Relaxed crystal structures

EuAu2Ge2 (I4/mmm), relaxed in r2SCAN:
{"group": "I4/mmm", "cell": {"a": 4.489, "c": 10.337}, "sites": [["Eu", "2a", 0, 0, 0], ["Au", "4d", 0, 0.5, 0.25], ["Ge", "4e", 0, 0, 0.3809]]}

BaPt2Ge2 (I4/mmm), relaxed in r2SCAN:
{"group": "I4/mmm", "cell": {"a": 4.446, "c": 11.407}, "sites": [["Ba", "2a", 0, 0, 0], ["Pt", "4d", 0, 0.5, 0.25], ["Ge", "4e", 0, 0, 0.3518]]}

BaIr2Ge2 (I4/mmm), relaxed in r2SCAN:
{"group": "I4/mmm", "cell": {"a": 4.192, "c": 12.152}, "sites": [["Ba", "2a", 0, 0, 0], ["Ir", "4d", 0, 0.5, 0.25], ["Ge", "4e", 0, 0, 0.3541]]}
